Relaxed structures: Pm-3m HoTl(111) on Fm-3m Cu(111)

3 cells of HoTl(111) on 13 of Cu(111), with [11-2] along [3-41]; the film is strained by −0.4% and −0.4% in the plane and +0.7% along its normal. The learned potential PET-MAD placed the film on the substrate, for up to three pairs of terminations. DFT then relaxed up to 6 Å on each side of the interface, with the rest of the substrate held and the rest of the film rigid, and the same atoms of each slab alone.

The interface (78 Cu, 18 Ho and 18 Tl atoms), relaxed in r2SCAN+rVV10:
114
Lattice="-2.5239 8.7432 0 -6.3098 -6.5574 0 0 0 38.4" pbc="T T F"
Cu -6.309 -3.648 7.192
Cu -3.785 -3.648 7.192
Cu -7.571 -1.462 7.192
Cu -5.047 -1.462 7.192
Cu -2.523 -1.462 7.192
Cu -6.309 0.724 7.192
Cu -3.785 0.724 7.192
Cu -1.261 0.724 7.192
Cu -7.571 2.909 7.192
Cu -5.047 2.909 7.192
Cu -2.523 2.909 7.192
Cu -3.785 5.095 7.192
Cu -2.523 7.281 7.192
Cu -6.31 -5.106 9.219
Cu -5.048 -2.92 9.219
Cu -6.31 -0.734 9.219
Cu -3.786 -0.734 9.219
Cu -1.262 -0.734 9.219
Cu -7.572 1.452 9.219
Cu -5.048 1.452 9.219
Cu -2.524 1.452 9.219
Cu -6.31 3.638 9.219
Cu -3.786 3.638 9.219
Cu -1.262 3.638 9.219
Cu -5.048 5.823 9.219
Cu -2.524 5.823 9.219
Cu -5.043 -4.369 11.252
Cu -6.305 -2.184 11.252
Cu -3.781 -2.184 11.252
Cu -7.567 0.002 11.252
Cu -5.043 0.002 11.252
Cu -2.519 0.002 11.252
Cu -8.829 2.188 11.252
Cu -6.305 2.188 11.252
Cu -3.781 2.188 11.252
Cu -1.257 2.188 11.252
Cu -5.043 4.374 11.252
Cu -2.519 4.374 11.252
Cu -3.781 6.559 11.252
Cu -6.315 -3.626 13.313
Cu -3.788 -3.626 13.31
Cu -7.587 -1.455 13.301
Cu -5.047 -1.439 13.3
Cu -2.526 -1.449 13.31
Cu -6.314 0.741 13.285
Cu -3.774 0.738 13.298
Cu -1.266 0.74 13.315
Cu -7.581 2.942 13.299
Cu -5.061 2.932 13.3
Cu -2.529 2.923 13.314
Cu -3.794 5.113 13.308
Cu -2.527 7.291 13.299
Cu -5.062 -2.864 15.348
Cu -6.34 -0.698 15.315
Cu -7.578 1.5 15.302
Cu -5.053 1.471 15.302
Cu -6.33 -5.048 15.371
Cu -3.788 -0.699 15.359
Cu -1.257 -0.708 15.352
Cu -2.52 1.481 15.377
Cu -6.331 3.684 15.356
Cu -3.818 3.665 15.352
Cu -1.289 3.661 15.378
Cu -2.546 5.846 15.359
Cu -5.063 5.858 15.383
Cu -6.237 -6.478 17.369
Cu -5.049 -4.303 17.421
Cu -6.381 -2.096 17.383
Cu -3.773 -2.112 17.433
Cu -5.096 0.011 17.383
Cu -2.498 0.021 17.428
Cu -7.58 0.093 17.37
Cu -3.801 2.14 17.372
Cu -6.273 2.193 17.356
Cu -5.091 4.403 17.441
Cu -2.558 4.398 17.425
Cu -3.768 6.563 17.429
Cu -1.268 2.224 17.511
Tl -5.199 -2.724 19.659
Tl -0.982 -0.638 19.657
Tl -3.808 3.418 19.659
Ho -7.857 -1.007 19.893
Ho -3.957 0.238 19.889
Ho -6.997 2.999 19.887
Tl -1.245 2.197 21.308
Tl -5.026 5.855 21.379
Tl -6.273 0.745 21.838
Ho -5.411 -2.311 22.61
Ho -4.071 3.021 22.601
Ho -3.081 8.079 22.604
Tl -7.117 3.609 23.645
Tl -2.045 5.151 23.649
Tl -3.395 0.028 23.675
Ho -6.298 0.745 24.815
Ho -1.251 2.202 24.815
Ho -5.037 5.845 24.815
Tl -5.457 -2.169 25.899
Tl -4.195 2.931 25.899
Tl -2.933 8.031 25.899
Ho -3.356 0.014 27.033
Ho -7.141 3.657 27.033
Ho -2.094 5.114 27.033
Tl -6.296 0.743 28.051
Tl -1.248 2.201 28.051
Tl -5.034 5.844 28.051
Ho -5.453 -2.173 29.253
Ho -4.191 2.927 29.253
Ho -2.929 8.027 29.253
Tl -3.348 0.013 30.64
Tl -7.133 3.656 30.64
Tl -2.086 5.113 30.64
Ho -6.294 0.744 31.16
Ho -1.246 2.201 31.16
Ho -5.032 5.844 31.16

The strained slab of Pm-3m HoTl(111) alone (18 Ho and 18 Tl atoms), relaxed in r2SCAN+rVV10:
36
Lattice="-2.5239 8.7432 0 -6.3098 -6.5574 0 0 0 25.6" pbc="T T F"
Tl -5.475 -2.179 7.028
Tl -4.211 2.926 7.028
Tl -2.955 8.025 7.027
Ho -7.151 3.645 8.046
Ho -2.101 5.113 8.046
Ho -3.373 0.009 8.05
Tl -6.307 0.736 8.936
Tl -1.259 2.195 8.892
Tl -5.046 5.835 8.894
Ho -5.473 -2.182 10.22
Ho -4.208 2.928 10.22
Ho -2.955 8.025 10.217
Tl -3.357 0.007 11.274
Tl -7.146 3.65 11.271
Tl -2.098 5.108 11.271
Ho -6.299 0.734 12.331
Ho -1.251 2.191 12.331
Ho -5.037 5.834 12.331
Tl -5.458 -2.18 13.415
Tl -4.196 2.92 13.415
Tl -2.934 8.02 13.415
Ho -3.356 0.003 14.55
Ho -7.142 3.646 14.55
Ho -2.094 5.103 14.55
Tl -6.296 0.732 15.567
Tl -1.248 2.189 15.567
Tl -5.034 5.832 15.567
Ho -5.454 -2.185 16.769
Ho -4.192 2.916 16.769
Ho -2.93 8.016 16.769
Tl -3.348 0.002 18.156
Tl -7.134 3.645 18.156
Tl -2.086 5.102 18.156
Ho -6.295 0.733 18.677
Ho -1.247 2.19 18.677
Ho -5.033 5.833 18.677

The interface (78 Cu, 18 Ho and 18 Tl atoms), relaxed in r2SCAN+rVV10:
114
Lattice="-2.5239 8.7432 0 -6.3098 -6.5574 0 0 0 38.4" pbc="T T F"
Cu -6.309 -3.648 7.136
Cu -3.785 -3.648 7.136
Cu -7.571 -1.462 7.136
Cu -5.047 -1.462 7.136
Cu -2.523 -1.462 7.136
Cu -6.309 0.724 7.136
Cu -3.785 0.724 7.136
Cu -1.261 0.724 7.136
Cu -7.571 2.909 7.136
Cu -5.047 2.909 7.136
Cu -2.523 2.909 7.136
Cu -3.785 5.095 7.136
Cu -2.523 7.281 7.136
Cu -6.31 -5.106 9.164
Cu -5.048 -2.92 9.164
Cu -6.31 -0.734 9.164
Cu -3.786 -0.734 9.164
Cu -1.262 -0.734 9.164
Cu -7.572 1.452 9.164
Cu -5.048 1.452 9.164
Cu -2.524 1.452 9.164
Cu -6.31 3.638 9.164
Cu -3.786 3.638 9.164
Cu -1.262 3.638 9.164
Cu -5.048 5.823 9.164
Cu -2.524 5.823 9.164
Cu -5.043 -4.369 11.196
Cu -6.305 -2.184 11.196
Cu -3.781 -2.184 11.196
Cu -7.567 0.002 11.196
Cu -5.043 0.002 11.196
Cu -2.519 0.002 11.196
Cu -8.829 2.188 11.196
Cu -6.305 2.188 11.196
Cu -3.781 2.188 11.196
Cu -1.257 2.188 11.196
Cu -5.043 4.374 11.196
Cu -2.519 4.374 11.196
Cu -3.781 6.559 11.196
Cu -3.784 -3.65 13.249
Cu -6.317 -3.62 13.236
Cu -5.051 -1.45 13.248
Cu -6.316 0.741 13.221
Cu -1.25 0.727 13.237
Cu -2.546 2.911 13.235
Cu -7.584 -1.448 13.261
Cu -2.547 -1.448 13.252
Cu -3.796 0.729 13.258
Cu -7.577 2.925 13.262
Cu -5.056 2.925 13.252
Cu -3.784 5.123 13.251
Cu -2.533 7.287 13.257
Cu -6.324 -5.01 15.276
Cu -5.023 -2.911 15.261
Cu -6.328 -0.666 15.26
Cu -1.314 -0.74 15.276
Cu -2.492 1.424 15.261
Cu -7.569 1.454 15.276
Cu -5.098 1.466 15.281
Cu -6.34 3.636 15.348
Cu -1.354 3.628 15.276
Cu -3.815 3.709 15.265
Cu -5.073 5.85 15.3
Cu -3.83 -0.693 15.364
Cu -2.519 5.843 15.368
Cu -6.308 -6.495 17.111
Cu -6.352 -2.155 17.068
Cu -3.76 2.194 17.092
Cu -3.815 -2.144 17.387
Cu -5.056 4.381 17.357
Cu -3.806 6.574 17.357
Cu -5.067 -4.344 17.473
Cu -7.589 0.004 17.514
Cu -5.05 0.05 17.514
Cu -2.534 0.037 17.476
Cu -6.347 2.207 17.486
Cu -2.525 4.376 17.527
Cu -1.262 2.213 17.569
Ho -5.812 -2.234 19.52
Ho -4.214 2.7 19.535
Ho -2.987 8.186 19.542
Tl -5.181 5.792 19.814
Tl -6.446 0.694 20.122
Tl -1.406 2.166 20.488
Ho -3.49 -0.262 21.373
Ho -7.09 3.686 21.383
Ho -2.398 5.175 21.374
Tl -5.632 -2.257 22.653
Tl -4.336 2.844 22.659
Tl -3.088 7.99 22.667
Ho -6.44 0.66 23.568
Ho -1.403 2.118 23.664
Ho -5.181 5.759 23.671
Tl -3.515 -0.066 24.768
Tl -7.301 3.577 24.768
Tl -2.253 5.034 24.768
Ho -5.618 -2.252 25.852
Ho -4.356 2.848 25.852
Ho -3.094 7.948 25.852
Tl -6.459 0.661 26.98
Tl -1.411 2.118 26.98
Tl -5.197 5.761 26.98
Ho -3.51 -0.065 28.038
Ho -7.296 3.578 28.038
Ho -2.248 5.035 28.038
Tl -5.615 -2.252 29.407
Tl -4.353 2.848 29.407
Tl -3.091 7.949 29.407
Ho -6.456 0.663 30.29
Ho -1.408 2.12 30.29
Ho -5.194 5.763 30.29
Tl -3.515 -0.068 31.262
Tl -7.301 3.575 31.262
Tl -2.253 5.033 31.262

The strained slab of Pm-3m HoTl(111) alone (18 Ho and 18 Tl atoms), relaxed in r2SCAN+rVV10:
36
Lattice="-2.5239 8.7432 0 -6.3098 -6.5574 0 0 0 25.6" pbc="T T F"
Ho -5.647 -2.265 6.965
Ho -4.383 2.835 6.968
Ho -3.121 7.938 6.968
Tl -6.502 0.654 7.447
Tl -5.241 5.755 7.447
Tl -1.455 2.111 7.454
Ho -3.54 -0.083 8.831
Ho -7.321 3.567 8.832
Ho -2.276 5.022 8.831
Tl -5.659 -2.259 10.041
Tl -4.395 2.841 10.041
Tl -3.132 7.941 10.041
Ho -6.484 0.654 11.081
Ho -1.438 2.109 11.08
Ho -5.222 5.753 11.082
Tl -3.559 -0.07 12.193
Tl -7.345 3.573 12.193
Tl -2.297 5.03 12.193
Ho -5.663 -2.256 13.277
Ho -4.401 2.844 13.277
Ho -3.139 7.944 13.277
Tl -6.503 0.657 14.405
Tl -1.455 2.114 14.405
Tl -5.241 5.757 14.405
Ho -3.555 -0.069 15.463
Ho -7.341 3.574 15.463
Ho -2.293 5.031 15.463
Tl -5.659 -2.256 16.832
Tl -4.397 2.845 16.832
Tl -3.135 7.945 16.832
Ho -6.5 0.659 17.714
Ho -1.453 2.116 17.714
Ho -5.239 5.759 17.714
Tl -3.56 -0.071 18.687
Tl -7.346 3.572 18.687
Tl -2.298 5.029 18.687
